Relaxed structures from a DFT study of the N vacancy at the intrinsic stacking fault on (111) in BN (F-43m)

They can include metastable forms and reference structures, such as a clean host or a free molecule. Learned potentials proposed many of the starting structures, and made any amorphous part.

A guest at one site (B132N131, charge +1), relaxed in r2SCAN:
263
Lattice="7.6573 -4.4209 0 0 8.8419 0 0 0 22.9619" pbc="T T T"
N 3.829 -2.211 1.542
N 6.382 -2.21 1.542
N 0.001 0 1.542
N 2.553 0 1.542
N 5.106 0 1.542
N 1.277 2.21 1.542
N 3.829 2.21 1.542
N 6.382 2.21 1.542
N 0.001 4.421 1.542
N 2.553 4.421 1.542
N 5.106 4.421 1.542
N 1.277 6.631 1.542
B 5.106 -2.947 2.06
B 1.277 -0.737 2.06
B 3.829 -0.737 2.06
B 6.382 -0.737 2.06
B 0.001 1.474 2.06
B 2.553 1.474 2.06
B 5.106 1.474 2.06
B 1.277 3.684 2.06
B 3.829 3.684 2.06
B 6.382 3.684 2.06
B 0.001 5.894 2.06
B 2.553 5.894 2.06
N 5.106 -2.947 3.627
N 1.277 -0.737 3.627
N 3.83 -0.737 3.627
N 6.382 -0.737 3.627
N 0.001 1.474 3.627
N 2.553 1.474 3.627
N 5.106 1.474 3.627
N 1.277 3.684 3.627
N 3.829 3.684 3.627
N 6.382 3.684 3.627
N 0.001 5.894 3.627
N 2.553 5.894 3.627
B 6.381 -3.684 4.143
B 2.553 -1.474 4.143
B 5.106 -1.474 4.144
B 1.277 0.737 4.142
B 3.83 0.737 4.143
B 6.382 0.737 4.144
B 0.001 2.948 4.143
B 2.553 2.948 4.143
B 5.105 2.947 4.144
B 1.277 5.158 4.144
B 3.829 5.158 4.144
B 0.001 7.368 4.143
N 6.382 -3.684 5.714
N 2.553 -1.474 5.714
N 5.106 -1.474 5.715
N 1.277 0.737 5.713
N 3.83 0.737 5.714
N 6.382 0.737 5.714
N 0.001 2.948 5.714
N 2.553 2.948 5.714
N 5.105 2.947 5.715
N 1.277 5.158 5.715
N 3.829 5.158 5.714
N 0 7.368 5.714
B 3.83 -2.211 6.229
B 6.382 -2.211 6.227
B 0 -0.001 6.224
B 2.554 -0.001 6.224
B 5.106 0 6.229
B 1.277 2.211 6.224
B 3.829 2.21 6.227
B 6.381 2.21 6.229
B 0.001 4.422 6.229
B 2.553 4.422 6.229
B 5.105 4.42 6.229
B 1.277 6.632 6.227
N 3.831 -2.211 7.802
N 6.384 -2.212 7.803
N 0.001 0 7.8
N 2.553 0 7.8
N 5.106 -0.001 7.802
N 1.277 2.21 7.8
N 3.827 2.209 7.803
N 6.381 2.21 7.802
N 0.001 4.422 7.802
N 2.553 4.422 7.802
N 5.105 4.42 7.802
N 1.277 6.634 7.803
B 1.277 -0.736 8.3
B 3.832 -0.739 8.315
B 6.384 -0.736 8.316
B 0.001 1.473 8.3
B 2.553 1.473 8.3
B 5.105 1.472 8.316
B 1.277 3.687 8.315
B 3.828 3.684 8.316
B 6.379 3.682 8.315
B 0 5.896 8.316
B 2.554 5.896 8.316
B 5.106 5.893 8.316
N 5.109 -2.949 9.889
N 1.277 -0.727 9.9
N 3.83 -0.737 9.888
N 6.385 -0.739 9.889
N 0.01 1.469 9.9
N 2.544 1.468 9.9
N 5.102 1.472 9.889
N 1.277 3.684 9.888
N 3.826 3.682 9.889
N 6.381 3.684 9.888
N 0.001 5.899 9.889
N 2.553 5.899 9.889
B 1.277 0.737 10.303
B 2.557 -1.471 10.407
B 5.108 -1.475 10.408
B 3.829 0.732 10.407
B 6.382 0.737 10.407
B 0.005 2.949 10.407
B 2.549 2.949 10.407
B 5.104 2.946 10.408
B 7.654 2.95 10.407
B 1.277 5.16 10.408
B 3.829 5.158 10.407
B 6.382 5.153 10.407
N 6.4 -3.685 11.986
N 2.545 -1.458 11.986
N 5.103 -1.472 11.989
N 3.812 0.736 11.986
N 6.382 0.737 11.987
N 0.011 2.933 11.986
N 2.543 2.933 11.986
N 5.109 2.949 11.989
N 1.277 5.154 11.989
N 3.829 5.158 11.987
N 0.009 7.384 11.986
B 5.098 -2.941 12.523
B 7.586 -2.906 12.547
B 3.828 -0.736 12.524
B 6.373 -0.733 12.523
B 2.626 1.515 12.547
B 5.113 1.48 12.523
B 1.277 3.682 12.524
B 3.839 3.688 12.523
B 6.383 3.685 12.524
B 0.002 5.885 12.523
B 2.552 5.885 12.523
B 1.277 8.022 12.547
N 5.106 -2.948 14.087
N 1.277 -0.735 14.072
N 3.831 -0.738 14.088
N 6.383 -0.737 14.087
N 0.003 1.473 14.072
N 2.551 1.473 14.072
N 5.105 1.473 14.087
N 1.277 3.686 14.088
N 3.829 3.684 14.087
N 6.38 3.683 14.088
N 0 5.895 14.087
N 2.554 5.895 14.087
B 2.562 -1.476 14.619
B 5.108 -1.475 14.62
B 1.277 0.737 14.607
B 3.835 0.73 14.619
B 6.382 0.737 14.62
B 5.103 2.946 14.62
B 7.65 2.945 14.619
B 0.003 2.955 14.619
B 2.551 2.955 14.619
B 1.277 5.16 14.62
B 3.829 5.158 14.62
B 6.376 5.151 14.619
N 6.383 -3.684 16.168
N 2.552 -1.473 16.168
N 5.106 -1.474 16.171
N 1.277 0.737 16.159
N 3.828 0.737 16.168
N 6.382 0.737 16.171
N 0.001 2.946 16.168
N 2.553 2.946 16.168
N 5.105 2.947 16.171
N 1.277 5.158 16.171
N 3.829 5.158 16.171
N 0.002 7.369 16.168
B 3.83 -2.211 16.698
B 6.382 -2.21 16.697
B 0 0 16.695
B 2.553 0 16.695
B 5.106 0 16.698
B 1.277 2.211 16.695
B 3.829 2.21 16.697
B 6.381 2.21 16.698
B 0.001 4.422 16.698
B 2.553 4.422 16.698
B 5.105 4.42 16.698
B 1.277 6.631 16.697
N 0.002 0 18.25
N 2.552 0 18.25
N 1.277 2.21 18.25
N 3.829 -2.21 18.252
N 6.382 -2.211 18.252
N 5.105 0 18.252
N 3.829 2.21 18.252
N 6.382 2.211 18.252
N 0.001 4.42 18.252
N 2.553 4.42 18.252
N 5.106 4.421 18.252
N 1.277 6.632 18.252
B 5.106 -2.947 18.778
B 1.277 -0.737 18.777
B 3.829 -0.737 18.777
B 6.382 -0.737 18.778
B 0.001 1.474 18.777
B 2.553 1.474 18.777
B 5.106 1.474 18.778
B 1.277 3.684 18.777
B 3.829 3.684 18.778
B 6.382 3.684 18.777
B 0.001 5.895 18.778
B 2.553 5.895 18.778
N 5.106 -2.947 20.335
N 1.277 -0.737 20.334
N 3.829 -0.737 20.335
N 6.382 -0.737 20.335
N 0.001 1.474 20.334
N 2.553 1.474 20.334
N 5.106 1.474 20.335
N 1.277 3.684 20.335
N 3.83 3.684 20.335
N 6.382 3.684 20.335
N 0.001 5.894 20.335
N 2.553 5.894 20.335
B 6.382 -3.684 20.858
B 2.553 -1.474 20.858
B 5.105 -1.474 20.858
B 1.277 0.737 20.858
B 3.829 0.737 20.858
B 6.382 0.737 20.858
B 0.001 2.947 20.858
B 2.553 2.947 20.858
B 5.106 2.947 20.858
B 1.277 5.158 20.858
B 3.829 5.158 20.858
B 0.001 7.368 20.858
N 6.382 -3.684 22.419
N 2.553 -1.474 22.419
N 5.106 -1.474 22.419
N 1.277 0.737 22.419
N 3.829 0.737 22.419
N 6.382 0.737 22.419
N 0.001 2.947 22.419
N 2.553 2.947 22.419
N 5.106 2.947 22.419
N 1.277 5.158 22.419
N 3.829 5.158 22.419
N 0.001 7.368 22.419
B 3.829 -2.211 22.94
B 6.382 -2.21 22.94
B 0.001 0 22.94
B 2.553 0 22.94
B 5.106 0 22.94
B 1.277 2.21 22.94
B 3.829 2.21 22.94
B 6.382 2.21 22.94
B 0.001 4.421 22.94
B 2.553 4.421 22.94
B 5.106 4.421 22.94
B 1.277 6.631 22.94

A guest at one site (B132N131, charge +1), relaxed in r2SCAN:
263
Lattice="7.6573 -4.4209 0 0 8.8419 0 0 0 22.9619" pbc="T T T"
N 3.829 -2.211 1.541
N 6.381 -2.211 1.541
N 0 0 1.541
N 2.553 0 1.541
N 5.105 0 1.541
N 1.276 2.21 1.541
N 3.829 2.21 1.541
N 6.381 2.21 1.541
N 0 4.421 1.541
N 2.553 4.42 1.541
N 5.105 4.421 1.541
N 1.277 6.631 1.541
B 5.105 -2.948 2.062
B 1.277 -0.737 2.062
B 3.829 -0.737 2.062
B 6.381 -0.737 2.062
B 0 1.473 2.062
B 2.553 1.473 2.062
B 5.105 1.473 2.062
B 1.276 3.684 2.062
B 3.829 3.684 2.062
B 6.381 3.684 2.062
B 0 5.894 2.062
B 2.553 5.894 2.062
N 5.105 -2.948 3.626
N 1.277 -0.737 3.626
N 3.829 -0.737 3.626
N 6.381 -0.737 3.626
N 0 1.473 3.626
N 2.553 1.473 3.625
N 5.105 1.473 3.626
N 1.276 3.684 3.626
N 3.829 3.684 3.626
N 6.381 3.684 3.626
N 0 5.894 3.626
N 2.553 5.894 3.626
B 6.381 -3.685 4.144
B 2.553 -1.474 4.144
B 5.105 -1.474 4.144
B 1.276 0.736 4.144
B 3.829 0.736 4.144
B 6.381 0.736 4.144
B 0 2.947 4.144
B 2.553 2.947 4.144
B 5.105 2.947 4.144
B 1.276 5.157 4.144
B 3.829 5.157 4.144
B 0 7.368 4.144
N 6.381 -3.685 5.712
N 2.553 -1.474 5.711
N 5.105 -1.474 5.712
N 1.276 0.736 5.711
N 3.829 0.736 5.711
N 6.381 0.736 5.712
N 0 2.947 5.711
N 2.553 2.947 5.711
N 5.105 2.947 5.711
N 1.276 5.157 5.712
N 3.829 5.157 5.712
N 0 7.368 5.712
B 3.829 -2.211 6.228
B 6.381 -2.211 6.228
B 0 -0.001 6.227
B 2.553 -0.001 6.226
B 5.105 -0.001 6.227
B 1.276 2.21 6.226
B 3.829 2.21 6.226
B 6.381 2.21 6.228
B 0 4.421 6.228
B 2.553 4.421 6.227
B 5.105 4.421 6.228
B 1.276 6.631 6.228
N 3.829 -2.211 7.799
N 6.382 -2.211 7.799
N 0 0 7.798
N 2.553 -0.001 7.797
N 5.105 0 7.798
N 1.276 2.21 7.797
N 3.829 2.21 7.797
N 6.381 2.21 7.799
N 0 4.42 7.799
N 2.553 4.421 7.798
N 5.105 4.42 7.799
N 1.276 6.631 7.799
B 5.105 -2.948 8.313
B 1.276 -0.738 8.31
B 3.829 -0.738 8.31
B 6.382 -0.737 8.313
B 0 1.473 8.31
B 2.553 1.473 8.305
B 5.106 1.473 8.31
B 1.276 3.684 8.31
B 3.829 3.684 8.31
B 6.381 3.683 8.313
B 0 5.894 8.313
B 2.553 5.895 8.313
N 5.105 -2.948 9.886
N 1.277 -0.736 9.886
N 3.829 -0.736 9.886
N 6.382 -0.738 9.886
N 0.002 1.473 9.886
N 2.553 1.473 9.879
N 5.104 1.473 9.886
N 1.278 3.683 9.886
N 3.828 3.683 9.886
N 6.381 3.683 9.886
N 0 5.894 9.886
N 2.553 5.895 9.886
B 2.553 -1.475 10.403
B 5.106 -1.474 10.404
B 1.276 0.736 10.388
B 3.83 0.736 10.388
B 6.382 0.736 10.404
B 0 2.947 10.403
B 2.553 2.948 10.388
B 5.106 2.947 10.403
B 1.277 5.158 10.404
B 3.829 5.158 10.404
B 6.381 5.157 10.404
B 0 7.368 10.404
N 6.385 -3.683 11.989
N 2.553 -1.474 11.99
N 5.102 -1.472 11.989
N 1.285 0.741 12.001
N 3.821 0.741 12.001
N 6.378 0.738 11.989
N 0 2.947 11.99
N 2.553 2.937 12.001
N 5.105 2.947 11.99
N 1.277 5.154 11.989
N 3.828 5.154 11.989
N 0.003 7.37 11.989
B 2.553 1.473 12.417
B 5.105 -2.948 12.511
B 1.28 -0.739 12.511
B 3.826 -0.739 12.511
B 6.38 -0.736 12.512
B 0.001 1.477 12.511
B 5.105 1.477 12.511
B 1.273 3.682 12.511
B 3.832 3.682 12.511
B 6.383 3.685 12.512
B 0 5.894 12.511
B 2.553 5.893 12.512
N 5.105 -2.948 14.09
N 1.286 -0.723 14.09
N 3.819 -0.723 14.09
N 6.385 -0.739 14.092
N 0.017 1.474 14.09
N 5.088 1.474 14.09
N 1.284 3.668 14.09
N 3.821 3.668 14.09
N 6.378 3.682 14.092
N 0 5.894 14.09
N 2.553 5.898 14.092
B 2.553 -1.472 14.622
B 5.115 -1.478 14.621
B 1.203 0.694 14.644
B 3.902 0.694 14.644
B 6.39 0.73 14.621
B 0.002 2.946 14.622
B 5.103 2.946 14.622
B 7.648 2.943 14.621
B 2.553 3.031 14.644
B 1.278 5.168 14.621
B 3.827 5.168 14.621
B 6.373 5.151 14.621
N 2.553 -1.473 16.173
N 5.106 -1.474 16.173
N 1.285 0.741 16.158
N 3.82 0.741 16.158
N 6.381 0.736 16.173
N 0.001 2.946 16.173
N 2.553 2.937 16.158
N 5.104 2.946 16.173
N 1.277 5.158 16.173
N 3.828 5.158 16.173
N 6.381 5.157 16.173
N 0 7.368 16.173
B 3.829 -2.21 16.703
B 6.382 -2.212 16.703
B 2.553 -0.005 16.696
B 5.115 -0.006 16.703
B 1.273 2.212 16.696
B 3.833 2.212 16.696
B 6.381 2.209 16.703
B 0.001 4.42 16.703
B 2.553 4.432 16.703
B 5.104 4.42 16.703
B 7.647 4.415 16.703
B 1.276 6.632 16.703
N 2.553 0.001 18.249
N 1.278 2.209 18.249
N 3.828 2.209 18.249
N 3.829 -2.211 18.255
N 6.381 -2.211 18.255
N 0.002 0 18.252
N 5.104 0 18.252
N 6.381 2.21 18.255
N 0 4.42 18.255
N 2.553 4.419 18.252
N 5.105 4.42 18.255
N 1.277 6.631 18.255
B 5.105 -2.948 18.782
B 1.277 -0.737 18.78
B 3.828 -0.737 18.78
B 6.382 -0.738 18.782
B 0 1.474 18.78
B 2.553 1.473 18.778
B 5.105 1.474 18.78
B 1.276 3.683 18.78
B 3.829 3.683 18.78
B 6.381 3.683 18.782
B 0 5.894 18.782
B 2.553 5.895 18.782
N 5.105 -2.948 20.336
N 1.277 -0.737 20.335
N 3.829 -0.737 20.335
N 6.381 -0.737 20.336
N 0.001 1.473 20.335
N 2.553 1.473 20.334
N 5.105 1.473 20.335
N 1.277 3.683 20.335
N 3.829 3.683 20.335
N 6.382 3.684 20.336
N 0 5.894 20.336
N 2.553 5.894 20.336
B 6.382 -3.684 20.861
B 2.553 -1.474 20.861
B 5.105 -1.474 20.861
B 1.277 0.737 20.861
B 3.829 0.737 20.861
B 6.381 0.737 20.861
B 0 2.947 20.861
B 2.553 2.947 20.861
B 5.105 2.947 20.861
B 1.276 5.157 20.861
B 3.829 5.157 20.861
B 0.001 7.368 20.861
N 6.382 -3.684 22.419
N 2.553 -1.474 22.418
N 5.105 -1.474 22.419
N 1.277 0.736 22.418
N 3.829 0.736 22.418
N 6.381 0.737 22.419
N 0 2.947 22.418
N 2.553 2.947 22.418
N 5.105 2.947 22.418
N 1.277 5.157 22.419
N 3.829 5.157 22.419
N 0.001 7.368 22.419
B 3.829 -2.211 22.942
B 6.381 -2.211 22.942
B 0 0 22.942
B 2.553 0 22.942
B 5.105 0 22.942
B 1.277 2.21 22.942
B 3.829 2.21 22.942
B 6.381 2.21 22.942
B 0 4.421 22.942
B 2.553 4.42 22.942
B 5.105 4.421 22.942
B 1.277 6.631 22.942

A guest at one site (B132N131, charge +1), relaxed in r2SCAN:
263
Lattice="7.6573 -4.4209 0 0 8.8419 0 0 0 22.9619" pbc="T T T"
N 3.829 -2.21 1.544
N 6.381 -2.21 1.544
N 0 0 1.544
N 2.552 0 1.543
N 5.105 0 1.544
N 1.276 2.211 1.543
N 3.829 2.211 1.543
N 6.381 2.211 1.544
N 0 4.421 1.544
N 2.552 4.421 1.544
N 5.105 4.421 1.544
N 1.276 6.632 1.544
B 5.105 -2.947 2.06
B 1.276 -0.737 2.059
B 3.829 -0.737 2.059
B 6.381 -0.737 2.06
B 0 1.474 2.059
B 2.552 1.474 2.058
B 5.105 1.474 2.059
B 1.276 3.685 2.059
B 3.829 3.685 2.059
B 6.381 3.684 2.06
B 0 5.895 2.06
B 2.552 5.895 2.06
N 5.105 -2.947 3.63
N 1.276 -0.737 3.63
N 3.829 -0.737 3.63
N 6.382 -0.737 3.631
N 0 1.474 3.63
N 2.552 1.474 3.629
N 5.105 1.474 3.63
N 1.276 3.685 3.63
N 3.829 3.685 3.63
N 6.38 3.684 3.631
N 0 5.895 3.63
N 2.552 5.896 3.631
B 6.38 -3.684 4.145
B 2.552 -1.473 4.143
B 5.106 -1.474 4.145
B 1.275 0.737 4.14
B 3.83 0.737 4.14
B 6.382 0.737 4.145
B 0 2.947 4.143
B 2.552 2.948 4.14
B 5.105 2.947 4.143
B 7.656 2.947 4.145
B 1.276 5.159 4.145
B 3.829 5.159 4.145
N 2.552 -1.471 5.719
N 5.106 -1.474 5.718
N 1.276 0.737 5.716
N 3.829 0.737 5.716
N 6.382 0.736 5.718
N 0.002 2.946 5.719
N 2.552 2.947 5.716
N 5.103 2.946 5.719
N 7.656 2.947 5.718
N 1.277 5.159 5.718
N 3.828 5.159 5.718
N 6.38 5.157 5.718
B 3.83 -2.209 6.233
B 6.382 -2.212 6.233
B 2.552 0.001 6.217
B 5.108 -0.002 6.231
B 1.277 2.21 6.217
B 3.828 2.21 6.217
B 6.38 2.209 6.233
B 0.002 4.421 6.233
B 2.552 4.425 6.231
B 5.103 4.421 6.233
B 7.654 4.419 6.231
B 1.275 6.633 6.233
N 3.829 -2.205 7.806
N 6.386 -2.213 7.806
N 2.552 0.011 7.817
N 5.106 -0.001 7.804
N 1.286 2.205 7.817
N 3.819 2.205 7.817
N 6.377 2.208 7.806
N 0.005 4.418 7.806
N 2.552 4.423 7.804
N 5.1 4.418 7.806
N 7.656 4.42 7.804
N 1.276 6.637 7.806
B 2.552 1.474 8.216
B 5.105 -2.947 8.32
B 1.271 -0.733 8.319
B 3.834 -0.733 8.319
B 6.386 -0.739 8.32
B 0.001 1.467 8.319
B 5.104 1.467 8.319
B 1.282 3.687 8.319
B 3.823 3.687 8.319
B 6.377 3.682 8.32
B 0 5.895 8.32
B 2.552 5.9 8.32
N 5.105 -2.947 9.887
N 1.284 -0.72 9.886
N 3.821 -0.721 9.886
N 6.386 -0.74 9.888
N 0.018 1.472 9.886
N 5.087 1.472 9.886
N 1.287 3.67 9.886
N 3.818 3.67 9.886
N 6.376 3.681 9.888
N 0 5.895 9.887
N 2.552 5.901 9.888
B 2.552 -1.469 10.42
B 5.116 -1.477 10.42
B 1.2 0.693 10.445
B 3.905 0.693 10.445
B 6.39 0.73 10.42
B 0.004 2.945 10.42
B 5.101 2.945 10.42
B 7.647 2.944 10.42
B 2.552 3.035 10.445
B 1.278 5.169 10.42
B 3.827 5.169 10.42
B 6.372 5.151 10.42
N 6.381 -3.683 11.984
N 5.104 -1.474 11.984
N 7.656 -1.473 11.985
N 1.279 0.738 11.969
N 3.826 0.738 11.969
N 6.381 0.737 11.984
N 2.552 2.945 11.969
N 5.106 2.948 11.985
N 1.276 5.158 11.984
N 3.829 5.158 11.984
N 0.001 7.368 11.984
N 2.552 7.367 11.985
B 5.105 -2.947 12.521
B 7.652 -2.941 12.52
B 3.826 -0.745 12.52
B 6.379 -0.736 12.522
B 2.552 1.474 12.51
B 5.111 1.48 12.52
B 1.268 3.686 12.52
B 3.837 3.686 12.52
B 6.383 3.685 12.522
B 0 5.895 12.521
B 2.552 5.893 12.522
B 1.279 8.097 12.52
N 5.105 -2.947 14.085
N 1.276 -0.736 14.082
N 3.828 -0.736 14.082
N 6.381 -0.737 14.085
N 0.001 1.474 14.082
N 2.552 1.474 14.073
N 5.104 1.474 14.082
N 1.277 3.684 14.082
N 3.828 3.684 14.082
N 6.381 3.684 14.085
N 0 5.895 14.085
N 2.552 5.895 14.085
B 6.381 -3.684 14.615
B 2.552 -1.474 14.615
B 5.106 -1.474 14.615
B 1.276 0.737 14.612
B 3.829 0.737 14.612
B 6.382 0.737 14.615
B 0 2.948 14.615
B 2.552 2.948 14.612
B 5.105 2.948 14.615
B 1.276 5.159 14.615
B 3.829 5.159 14.615
B -0.001 7.368 14.615
N 6.381 -3.684 16.168
N 2.552 -1.473 16.167
N 5.105 -1.473 16.168
N 1.277 0.737 16.165
N 3.828 0.737 16.165
N 6.381 0.737 16.168
N 0 2.947 16.167
N 2.552 2.947 16.165
N 5.105 2.947 16.167
N 1.276 5.158 16.168
N 3.829 5.158 16.168
N 0 7.369 16.168
B 3.829 -2.21 16.694
B 6.381 -2.21 16.694
B 0 0 16.693
B 2.552 0 16.693
B 5.105 0 16.693
B 1.276 2.211 16.693
B 3.829 2.211 16.693
B 6.381 2.211 16.694
B 0 4.421 16.694
B 2.552 4.421 16.693
B 5.105 4.421 16.694
B 1.276 6.632 16.694
N 3.829 -2.21 18.251
N 6.381 -2.21 18.251
N 0 0 18.251
N 2.552 0 18.25
N 5.105 0 18.251
N 1.276 2.211 18.25
N 3.829 2.211 18.25
N 6.381 2.211 18.251
N 0 4.421 18.251
N 2.552 4.421 18.251
N 5.105 4.421 18.251
N 1.276 6.632 18.251
B 5.105 -2.947 18.774
B 1.276 -0.737 18.774
B 3.829 -0.737 18.774
B 6.381 -0.737 18.774
B 0 1.474 18.774
B 2.552 1.474 18.774
B 5.105 1.474 18.774
B 1.276 3.684 18.774
B 3.829 3.684 18.774
B 6.381 3.684 18.774
B 0 5.895 18.774
B 2.552 5.895 18.774
N 5.105 -2.947 20.335
N 1.276 -0.737 20.335
N 3.829 -0.737 20.335
N 6.381 -0.737 20.335
N 0 1.474 20.335
N 2.552 1.474 20.335
N 5.105 1.474 20.335
N 1.276 3.684 20.335
N 3.829 3.684 20.335
N 6.381 3.684 20.335
N 0 5.895 20.335
N 2.552 5.895 20.335
B 6.381 -3.684 20.856
B 2.552 -1.474 20.856
B 5.105 -1.473 20.856
B 1.276 0.737 20.856
B 3.829 0.737 20.856
B 6.381 0.737 20.856
B 0 2.947 20.856
B 2.552 2.947 20.856
B 5.105 2.947 20.856
B 1.276 5.158 20.856
B 3.829 5.158 20.856
B 0 7.368 20.856
N 6.381 -3.684 22.42
N 2.552 -1.474 22.42
N 5.105 -1.473 22.42
N 1.276 0.737 22.42
N 3.829 0.737 22.42
N 6.381 0.737 22.42
N 0 2.948 22.42
N 2.552 2.948 22.42
N 5.105 2.948 22.42
N 1.276 5.158 22.42
N 3.829 5.158 22.42
N 0 7.368 22.42
B 3.829 -2.21 22.938
B 6.381 -2.21 22.938
B 0 0 22.938
B 2.552 0 22.938
B 5.105 0 22.938
B 1.276 2.211 22.938
B 3.829 2.211 22.938
B 6.381 2.211 22.938
B 0 4.421 22.938
B 2.552 4.421 22.938
B 5.105 4.421 22.938
B 1.276 6.632 22.938
